Relaxed structures: amorphous Si69Zr21Y10 oxynitride with 61% N

A learned potential made each cell by melting and quenching, and DFT then relaxed it at 0 K.

A cell of the glass, with its volume free (N36O24Si28Y4Zr8), relaxed in r2SCAN+rVV10:
100
Lattice="10.7463 0 0 0 10.7463 0 0 0 10.7463" pbc="T T T"
Si 2.634 6.448 0.028
O 2.431 4.795 0.159
N 1.192 7.352 0.26
Y 9.617 7.685 0.312
O 0.79 2.362 0.417
N 5.359 5.304 0.732
O 4.305 0.079 0.774
Zr 2.222 0.803 0.894
N 7.073 10.236 1.125
N 8.188 3.761 1.18
N 3.468 7.219 1.327
Zr 4.495 3.356 1.515
N 6.002 1.965 1.644
Si 5.609 0.249 1.693
Y 0.374 5.01 1.69
Si 1.963 7.992 1.774
N 1.817 9.681 1.961
Si 4.682 6.234 2.052
Si 7.489 2.605 2.182
Zr 7.563 5.576 2.218
N 9.386 6.498 2.185
N 9.789 9.455 2.207
Si 8.32 10.328 2.308
N 8.467 1.276 2.7
N 3.468 2.058 2.847
O 6.028 6.818 2.758
Si 0.488 10.134 2.907
O 3.924 5.083 2.961
O 1.298 7.033 2.964
N 0.455 1.055 3.28
N 5.143 10.434 3.265
O 7.051 3.752 3.395
O 7.573 9.676 3.593
N 1.006 4.175 3.704
Si 9.658 1.484 3.937
Si 4.344 1.039 3.975
Zr 9.95 7.617 3.99
Zr 1.929 2.322 4.219
O 0.634 9.301 4.345
Si 6.443 10.54 4.404
N 9.39 2.967 4.627
O 9.612 5.639 4.618
O 5.927 1.459 4.683
Si 10.437 4.239 4.806
Y 2.338 5.73 4.88
N 3.135 0.721 5.049
O 9.294 0.386 5.107
O 3.096 8.195 5.236
Zr 7.374 3.253 5.489
O 5.718 7.778 5.597
N 8.622 7.754 5.581
Si 1.515 8.74 5.651
N 0.698 7.261 5.846
N 2.823 3.661 6.024
N 6.937 10.095 5.962
Si 7.162 8.369 6.137
Si 8.35 0.26 6.428
O 1.146 1.78 6.408
N 0.253 4.492 6.415
Si 4.288 7.911 6.351
Si 2.462 0.669 6.591
N 7.981 4.882 6.688
O 3.855 6.307 6.722
N 5.706 3.584 6.821
Zr 9.694 6.263 6.753
N 1.747 9.883 6.872
Si 1.366 3.365 7.006
N 7.948 1.777 7.051
Si 4.089 3.125 7.1
O 9.181 10.113 7.516
N 3.644 1.506 7.577
Si 6.723 4.587 7.759
N 4.304 8.69 7.841
N 7.194 8.215 7.867
Si 4.199 5.75 8.239
Si 8.712 8.81 8.342
N 3.803 4.168 8.491
O 9.862 7.661 8.504
Si 8.301 2.147 8.633
N 5.863 5.768 8.635
N 1.419 3.308 8.739
Si 5.754 8.701 8.75
Y 2.028 8.772 8.767
O 9.872 2.188 8.938
O 7.661 3.714 9.09
O 3.204 6.65 9.251
N 5.984 10.287 9.27
Zr 4.178 0.634 9.393
Si 2.789 3.595 9.679
Si 0.133 3.085 9.826
N 2.353 10.6 9.845
O 7.792 1.273 9.902
O 8.547 9.396 9.9
N 10.174 4.582 10.25
O 5.723 7.806 10.16
Si 7.319 10.511 10.228
Si 6.189 6.242 10.263
Si 8.518 4.515 10.463
N 3.575 2.407 10.61
N 7.84 6.088 10.651

A cell of the glass, with its volume free (N38O23Si28Y4Zr9), relaxed in r2SCAN+rVV10:
102
Lattice="10.9439 0 0 0 10.9439 0 0 0 10.9439" pbc="T T T"
N 1.903 6.003 0.038
Si 0.364 5.343 0.054
Si 3.23 7.141 0.063
O 1.828 0.248 0.324
N 9.479 1.217 0.4
N 0.066 9.028 0.415
Si 8.237 2.275 0.989
Si 5.271 2.471 0.957
N 3.596 2.189 1.354
N 10.64 4.539 1.353
N 8.753 8.459 1.351
N 3.949 7.061 1.65
Si 2.322 1.04 1.657
N 6.707 1.96 1.656
N 4.857 4.246 1.744
Si 10.297 1.129 1.868
Si 10.286 9.001 2.019
N 0.872 1.975 2.071
O 2.23 4.308 2.141
N 6.815 6.481 2.168
Si 5.228 5.913 2.295
Si 0.688 3.722 2.416
Y 9.237 6.063 2.434
Zr 6.793 8.504 2.516
Si 3.553 3.439 2.57
O 10.531 10.559 2.578
N 9.098 2.084 2.759
N 2.724 10.856 2.784
N 10.739 7.724 3.029
Si 3.753 7.742 3.253
N 4.828 9.077 3.3
O 5.237 0.787 3.477
O 7.579 10.319 3.555
Si 4.13 10.598 3.648
Zr 7.03 1.442 3.736
N 10.943 4.036 3.935
N 4.541 6.308 3.927
O 2.315 8.187 3.933
O 3.356 2.907 4.019
Si 9.906 2.679 4.179
Si 0.739 7.84 4.428
O 7.281 7.915 4.432
Y 1.229 10.819 4.462
O 9.006 6.03 4.752
N 10.801 1.528 4.99
O 6.205 2.83 4.958
O 8.808 3.356 5.198
O 3.517 10.912 5.236
O 1.048 6.477 5.371
N 0.062 9.091 5.416
Si 7.75 6.732 5.477
Zr 7.619 9.728 5.516
Si 4.947 6.022 5.559
O 7.959 0.869 5.767
Zr 10.289 4.798 5.894
Y 3.109 3.061 6.036
N 6.583 5.655 6.023
O 4.144 4.849 6.293
N 5.753 10.035 6.277
Zr 7.098 3.509 6.539
Si 0.286 1.646 6.618
O 4.631 7.351 6.586
Si 4.316 0.04 6.72
O 1.344 0.359 6.691
O 8.183 7.797 6.659
N 0.878 3.228 7.024
Si 1.106 6.733 7.067
N 10.453 6.295 7.315
Si 5.18 8.776 7.307
Zr 10.862 9.757 7.321
Si 8.42 0.78 7.384
N 4.28 1.6 7.372
O 8.92 4.265 7.496
N 8.452 10.034 7.535
N 1.515 8.224 7.605
N 10.079 1.028 7.687
O 2.016 5.543 7.721
N 3.845 9.725 7.835
Si 7.901 8.557 8.195
N 7.587 1.93 8.262
N 5.79 3.833 8.333
Si 1.47 4.135 8.389
Zr 5.619 6.049 8.495
N 6.267 8.207 8.455
Si 2.507 9.082 8.617
Si 4.439 2.667 8.69
Zr 9.332 5.768 8.885
N 2.923 3.441 9.069
O 1.262 10.164 9.096
O 7.381 5.869 9.19
N 9.138 8.09 9.216
Si 6.818 2.901 9.447
Y 9.802 2.432 9.458
N 0.188 4.401 9.539
N 4.33 6.118 10.104
N 5.313 2.326 10.204
N 2.753 8.645 10.31
N 8.008 3.346 10.584
Si 1.44 9.737 10.702
Si 9.618 8.149 10.802
Zr 3.329 4.496 10.865
O 10.058 6.491 10.88

A cell of the glass, with its volume free (N36O24Si28Y4Zr8), relaxed in r2SCAN+rVV10:
100
Lattice="10.5679 0 0 0 10.5679 0 0 0 10.5679" pbc="T T T"
N 0.231 0.979 0.101
Si 3.905 9.454 0.128
N 9.985 3.73 0.319
O 4.309 0.429 0.367
O 1.805 5.975 0.428
N 4.9 6.115 0.416
O 9.5 6.399 0.364
N 7.552 8.316 0.518
Zr 3.584 4.263 0.64
Si 0.648 2.505 0.745
Zr 1.077 9.729 0.701
N 7.609 2.576 1.138
Y 7.062 6.126 1.073
O 9.62 9.251 1.189
Si 9.951 5.085 1.39
N 3.529 8.609 1.626
Y 5.447 1.793 1.681
Si 4.478 7.095 1.915
Si 8.074 9.227 1.917
Si 1.741 6.393 2.022
O 1.015 7.852 2.207
O 8.57 4.911 2.28
O 7.525 0.069 2.408
O 0.641 2.319 2.372
N 3.849 3.37 2.387
N 1.806 10.498 2.426
Si 7.922 3.386 2.51
N 0.554 5.309 2.627
N 3.293 6.022 2.672
N 5.904 7.232 2.819
Si 3.266 9.789 2.916
N 4.471 0.319 3.138
O 6.502 3.872 3.151
N 8.406 8.227 3.312
Si 0.895 1.019 3.362
Si 3.503 4.437 3.631
O 8.778 2.653 3.71
Zr 10.41 8.499 3.772
N 10.183 0.022 3.99
Si 6.83 7.924 4.112
Si 0.766 5.198 4.406
O 2.946 9.096 4.427
Si 5.407 0.375 4.477
Zr 8.213 0.482 4.561
N 6.397 1.722 4.614
O 1.702 1.578 4.66
Si 6.265 3.421 4.745
N 6.444 9.577 4.669
N 2.237 4.435 4.751
O 4.74 4.112 4.909
N 0.487 6.822 4.99
O 10.174 4.372 5.18
Si 8.963 3.334 5.265
N 7.509 4.041 5.711
N 6.954 7.296 5.714
O 4.539 0.236 5.913
Si 3.293 9.753 5.872
O 9.524 1.967 5.953
O 3.35 6.273 6.276
O 9.786 8.634 6.305
Zr 1.024 1.496 6.489
Si 0.094 7.248 6.559
Zr 3.431 4.329 6.695
Zr 6.234 8.948 6.722
O 4.015 8.602 6.845
N 2.047 10.284 6.8
N 7.954 10.541 6.817
Y 7.486 5.755 7.301
Si 3.08 7.334 7.384
N 2.674 2.476 7.547
Si 9.147 9.563 7.55
O 9.84 6.285 7.611
N 1.421 7.798 7.623
N 6.083 2.269 7.942
Si 7.194 1.006 8.149
N 10.539 10.448 8.131
N 1.816 4.871 8.189
N 5.091 4.94 8.199
Si 1.502 9.513 8.221
O 0.263 2.494 8.381
N 6.296 7.339 8.572
N 6.222 10.236 8.696
Si 1.717 3.268 8.752
Y 4.257 1.261 8.873
O 3.51 7.028 8.901
N 8.527 8.728 8.898
Si 5.95 3.639 8.991
Si 10.088 1.191 9.166
N 8.473 1.65 9.193
Zr 0.761 6.207 9.228
Si 5.01 6.386 9.216
N 7.463 4.358 9.511
Si 6.693 8.765 9.531
N 2.518 9.69 9.605
O 0.286 8.202 9.944
N 4.935 3.056 10.264
Si 8.33 3.094 10.275
O 5.183 8.636 10.297
N 2.006 3.035 10.412
Si 9.221 8.195 10.391

A cell of the glass, with its volume free (N38O23Si28Y4Zr9), relaxed in r2SCAN+rVV10:
102
Lattice="10.7667 0 0 0 10.7667 0 0 0 10.7667" pbc="T T T"
Si 9.84 8.384 0.217
Zr 4.88 0.312 0.43
Si 10.183 0.559 0.4
Si 3.246 5.755 0.356
Zr 2.502 8.923 0.373
Si 2.11 1.719 0.607
O 8.376 7.76 0.641
N 7.028 10.232 0.637
O 6.592 2.181 0.73
O 6.38 4.836 0.662
N 1.071 0.406 0.813
Si 0.719 4.618 0.944
N 1.676 6.042 1.123
N 3.727 1.888 1.181
N 0.259 8.453 1.387
N 1.642 3.242 1.492
N 4.016 4.891 1.69
O 10.154 4.776 1.783
N 4.351 9.593 1.764
N 9.488 0.879 1.899
Si 3.322 3.358 1.969
Si 5.635 5.267 2.132
O 5.896 6.859 2.116
Zr 6.906 8.591 2.139
Zr 7.55 1.055 2.247
Si 1.005 7.21 2.235
N 2.21 8.323 3.066
Y 0.375 10.544 3.098
O 8.451 7.74 3.178
Si 3.534 9.429 3.214
Y 10.259 3.408 3.431
O 2.639 0.177 3.479
N 6.857 10.278 3.476
O 8.102 2.61 3.647
O 3.36 3.029 3.556
N 6.067 4.47 3.564
N 0.314 6.759 3.783
Si 3.317 1.531 4.197
Si 9.265 6.742 4.152
Si 7.521 3.986 4.322
N 8.807 5.09 4.323
O 0.229 1.529 4.399
Si 1.488 7.814 4.577
N 4.466 9.114 4.63
Si 5.731 10.332 4.746
N 4.831 1.031 4.783
O 0.457 9.092 5.027
O 0.366 4.11 5.465
Zr 5.392 4.983 5.594
N 2.687 7.271 5.646
N 2.688 1.954 5.731
N 5.712 6.942 5.773
N 9.114 7.369 5.769
Si 4.278 7.887 5.885
O 8.956 10.149 5.93
N 7.117 3.84 6.125
Si 9.905 8.823 6.071
Zr 0.749 2.218 6.257
Si 4.111 1.319 6.381
N 6.251 10.098 6.414
Y 2.037 5.227 6.469
Y 9.36 5.144 6.658
O 5.357 1.955 7.137
N 4.129 4.524 7.053
Si 7.801 10.501 7.06
N 3.602 0.011 7.324
Zr 6.941 7.581 7.424
Si 6.758 2.69 7.472
O 10.63 8.793 7.499
N 7.947 1.361 7.617
N 0.175 0.797 7.69
O 1.706 3.485 7.728
O 0.588 6.275 7.713
N 4.674 8.307 7.732
Si 5.023 9.996 7.735
N 9.706 3.285 7.952
Si 9.567 1.605 8.202
O 8.198 6.214 8.224
N 7.928 9.388 8.327
Si 0.43 7.675 8.541
Si 4.749 4.553 8.638
Zr 1.905 10.553 8.566
N 5.64 5.986 8.865
N 6.11 3.397 8.988
O 5.743 10.567 9.134
Si 1.926 3.64 9.291
Si 4.873 7.427 9.316
N 1.631 8.632 9.252
Si 9.776 3.601 9.607
O 2.054 2.051 9.745
N 3.291 4.595 9.748
O 10.098 7.349 9.737
N 6.388 8.047 9.803
Si 7.037 9.621 9.783
O 9.731 1.732 9.967
N 0.495 4.241 10.061
Zr 7.586 6.241 10.145
N 3.29 10.455 10.128
N 8.421 4.155 10.347
O 9.702 9.937 10.439
Si 6.889 3.472 10.547
N 3.757 7.259 10.568

A cell of the glass, with its volume free (N36O24Si28Y4Zr8), relaxed in r2SCAN+rVV10:
100
Lattice="10.6099 0 0 0 10.6099 0 0 0 10.6099" pbc="T T T"
Si 1.928 8.777 0.021
Si 4.417 5.047 0.097
N 8.794 0.014 0.277
O 5.521 0.388 0.368
N 6.071 4.766 0.407
O 3.399 9.438 0.39
O 0.273 5.404 0.485
N 9.424 7.758 0.454
N 3.183 3.985 0.717
Si 9.926 9.402 0.733
O 3.826 6.375 0.896
Si 2.948 2.333 0.956
Si 8.156 1.483 1.087
N 9.498 2.541 1.073
Si 9.841 6.331 1.352
N 1.792 7.783 1.361
N 1.347 1.961 1.462
Zr 2.025 5.546 1.62
N 8.464 5.373 1.66
Si 6.728 5.445 1.816
Si 5.436 0.816 1.955
N 3.953 1.615 2.116
N 6.972 1.502 2.28
Si 10.581 2.33 2.445
N 6.076 6.907 2.427
Y 4.002 8.042 2.375
N 10.314 9.375 2.377
O 5.207 9.925 2.663
Si 0.89 8.184 2.75
N 0.12 6.61 2.857
O 6.391 4.413 3.14
O 3.06 6.127 3.425
N 9.555 1.225 3.467
N 0.433 3.559 3.561
Si 9.346 10.035 3.566
Si 6.96 7.667 3.662
N 7.82 9.226 3.736
Si 3.692 1.975 3.81
O 3.652 3.622 3.826
Zr 9.417 5.036 3.82
N 1.897 8.63 4.028
Zr 6.94 2.684 4.215
O 8.114 6.711 4.24
Zr 4.704 5.175 4.273
N 5.21 1.439 4.369
Zr 6.068 10.177 4.501
N 2.221 1.471 4.561
N 5.65 8 4.773
Si 1.232 2.857 4.984
Si 9.491 1.09 5.236
N 8.422 3.824 5.161
Y 1.677 6.536 5.229
N 10.055 10.028 5.178
N 7.762 0.974 5.545
Zr 1.7 10.082 5.501
O 5.672 3.822 5.649
N 10.152 5.831 5.621
O 1.852 4.093 5.869
Y 9.149 7.858 5.875
N 0.003 2.068 6.078
N 3.969 6.064 6.15
Si 4.745 7.619 6.198
N 3.57 8.841 6.307
Si 9.038 4.77 6.468
O 5.519 10.571 6.549
O 0.784 8.311 6.651
O 7.918 6.034 6.758
Si 6.883 0.818 6.966
Si 5.479 3.417 7.227
Si 4.013 10.093 7.302
N 2.698 0.486 7.369
O 6.51 2.224 7.625
Zr 2.897 4.895 7.624
N 5.989 7.654 7.587
Si 10.392 2.639 7.704
N 3.927 3.034 7.723
O 1.233 6.06 7.75
N 9.357 3.952 7.926
Si 6.793 6.152 7.911
O 6.138 4.693 8.05
Si 0.777 7.561 8.094
N 7.468 10.365 8.175
Si 2.789 1.901 8.312
O 9.707 7.788 8.412
O 9.606 1.34 8.602
N 1.242 2.618 8.603
Si 6.302 9.068 8.589
N 4.779 9.811 8.811
O 3.941 5.443 9.186
O 1.865 8.033 9.185
O 7.82 6.188 9.251
Si 8.299 0.651 9.353
Si 8.581 7.581 9.64
O 7.247 8.504 9.786
N 3.1 1.363 10.013
O 7.537 1.924 10.122
Si 4.184 0.01 10.173
Y 8.235 4.103 10.158
Zr 0.544 1.382 10.298
N 0.687 9.914 10.472

A cell of the glass, with its volume free (N38O23Si28Y4Zr9), relaxed in r2SCAN+rVV10:
102
Lattice="10.997 0 0 0 10.997 0 0 0 10.997" pbc="T T T"
N 0.208 6.27 0.097
O 2.613 4.211 0.408
N 9.847 8.498 0.491
Zr 9.646 2.643 0.692
N 10.639 0.2 0.764
Si 7.299 0.216 0.867
N 3.298 7.632 0.952
N 5.695 0.699 1.14
O 8.113 1.611 1.144
Zr 1.954 0.132 1.166
Si 10.172 7.003 1.318
Zr 1.839 6.151 1.363
N 6.037 7.596 1.478
Si 9.681 9.894 1.536
N 1.692 2.107 1.79
Si 2.948 3.303 1.803
N 7.98 9.993 1.79
Si 7.026 6.365 1.942
N 8.682 6.365 1.934
Si 4.437 7.707 2.235
N 4.51 2.902 2.474
O 10.046 3.521 2.511
N 0.402 7.151 2.53
O 3.55 0.409 2.612
Si 4.981 1.224 2.59
N 6.404 5.121 2.742
N 1.834 9.67 2.689
N 2.166 4.41 2.981
O 3.596 6.503 3.145
N 4.599 9.019 3.248
N 10.183 9.601 3.226
Si 0.637 8.631 3.345
Zr 0.713 2.857 3.384
Si 5.488 3.946 3.492
Si 3.272 10.028 3.624
Y 8.431 4.59 3.69
Y 6.781 9.53 3.68
O 5.813 0.694 3.878
O 6.782 3.128 4.061
Si 3.116 5.284 4.172
O 10.627 1.046 4.459
Si 9.77 10.591 4.546
O 8.236 0.095 4.557
N 4.488 4.465 4.763
O 0.841 8.26 4.902
N 3.105 10.523 5.174
N 9.139 3.128 5.445
Y 7.063 1.685 5.542
N 0.954 2.907 5.477
N 2.307 5.483 5.695
Si 10.477 2.105 5.754
N 7.605 8.524 5.78
O 8.121 5.502 5.972
O 10.09 10.091 6.09
Si 1.186 4.326 6.349
N 10.752 5.264 6.361
Si 9.269 4.446 6.526
Zr 0.791 7.15 6.513
Si 3.496 9.785 6.554
Zr 4.053 4.565 6.842
O 2.711 8.304 6.895
O 5.788 3.024 7.04
N 5.128 9.34 6.981
Si 6.847 9.439 6.997
Zr 8.304 7.181 7.157
N 10.086 1.455 7.266
N 4.553 6.424 7.465
Si 9.626 10.792 7.5
N 7.72 10.887 7.48
O 10.168 7.755 7.697
O 1.958 3.856 7.752
O 2.955 10.675 7.858
Si 3.082 7.201 8.149
Si 5.3 7.935 8.065
N 9.039 3.998 8.159
N 6.932 8.278 8.366
N 1.543 6.717 8.492
Si 9.601 2.453 8.585
Si 5.617 2.943 8.681
O 4.082 3.505 8.816
Si 7.217 0.524 9.043
N 10.29 10.311 8.977
O 8.28 1.749 9.241
N 5.687 1.323 9.252
O 8.156 6.294 9.319
N 4.127 7.972 9.298
O 6.577 4.074 9.358
Si 2.498 10.508 9.37
Si 8.102 4.686 9.461
Zr 0.131 7.882 9.647
Zr 2.253 2.936 9.729
N 1.627 0.829 9.915
N 10.72 2.317 9.857
Si 10.925 0.497 10.044
N 1.769 9.12 10.102
N 7.286 10.481 10.321
Si 3.366 8.657 10.636
N 3.799 10.383 10.611
Si 4.814 0.797 10.682
Y 7.579 8.339 10.744
O 3.678 1.96 10.901
O 8.715 4.155 10.86
